Relaxed structures from a DFT study of the reaction Al(Me-amd)* → Al* + Me-amd* on Al-terminated θ-CuAl2(001) precovered with 8.2 N per nm²

They can include metastable forms and reference structures, such as a clean host or a free molecule. Learned potentials proposed many of the starting structures, and made any amorphous part.

A slab (Al64Cu24N12), relaxed in rev-vdW-DF2 with the first 48 atoms held:
100
Lattice="12.0884 0 0 0 12.0884 0 0 0 27.5" pbc="T T F"
Al 3.979 0.957 6
Al 10.023 0.957 6
Al 0.957 2.065 6
Al 7.001 2.065 6
Al 5.088 3.979 6
Al 11.132 3.979 6
Al 2.065 5.088 6
Al 8.11 5.088 6
Al 3.979 7.001 6
Al 10.023 7.001 6
Al 0.957 8.11 6
Al 7.001 8.11 6
Al 5.088 10.023 6
Al 11.132 10.023 6
Al 2.065 11.132 6
Al 8.11 11.132 6
Cu 0 0 7.218
Cu 6.044 0 7.218
Cu 3.022 3.022 7.218
Cu 9.066 3.022 7.218
Cu 0 6.044 7.218
Cu 6.044 6.044 7.218
Cu 3.022 9.066 7.218
Cu 9.066 9.066 7.218
Al 2.065 0.957 8.435
Al 8.11 0.957 8.435
Al 5.088 2.065 8.435
Al 11.132 2.065 8.435
Al 0.957 3.979 8.435
Al 7.001 3.979 8.435
Al 3.979 5.088 8.435
Al 10.023 5.088 8.435
Al 2.065 7.001 8.435
Al 8.11 7.001 8.435
Al 5.088 8.11 8.435
Al 11.132 8.11 8.435
Al 0.957 10.023 8.435
Al 7.001 10.023 8.435
Al 3.979 11.132 8.435
Al 10.023 11.132 8.435
Cu 0 0 9.653
Cu 6.044 0 9.653
Cu 3.022 3.022 9.653
Cu 9.066 3.022 9.653
Cu 0 6.044 9.653
Cu 6.044 6.044 9.653
Cu 3.022 9.066 9.653
Cu 9.066 9.066 9.653
Al 11.285 3.857 10.654
Al 2.14 5.209 10.698
Al 11.175 9.924 10.734
Al 8.203 11.242 10.669
Al 5.082 3.885 10.846
Al 8.077 5.114 10.784
Al 5.139 9.97 10.764
Al 2.121 11.226 10.828
Al 4.064 1.073 10.94
Al 10.157 1.053 10.936
Al 1.074 1.891 10.948
Al 7.079 2.037 10.894
Al 9.993 7.025 10.852
Al 1.104 8.025 10.908
Al 7.015 7.973 10.93
Al 4.141 7.18 10.968
Cu 9.246 3.231 11.975
Cu 11.994 5.924 11.971
Cu 8.93 9.175 11.982
Cu 6.165 11.948 11.993
Cu 2.86 3.249 12.173
Cu 6.044 5.721 12.231
Cu 3.144 9.422 12.222
Cu 12.02 11.856 12.162
Al 3.564 5.404 13.074
Al 0.674 9.739 13.098
Al 0.701 3.769 13.399
Al 9.786 11.419 13.361
Al 7.317 3.847 13.582
Al 4.237 11.289 13.627
Al 1.506 1.115 13.665
Al 4.493 2.125 13.676
Al 4.399 7.961 13.801
N 9.249 3.736 13.922
N 12.069 5.426 13.925
Al 7.42 6.912 13.881
N 9.006 9.788 13.904
Al 10.175 5.353 13.977
Al 7.099 9.796 13.993
N 6.172 11.42 13.954
N 3.306 0.737 14.124
Al 10.272 2.143 14.147
Al 1.07 6.977 14.127
Al 7.248 0.877 14.197
N 0.052 2.236 14.197
N 6.266 2.431 14.159
N 2.937 6.79 14.16
Al 10.187 8.355 14.205
N 12.037 8.466 14.23
N 9.08 0.748 14.282
N 6.191 8.237 14.313
N 9.2 6.826 14.369
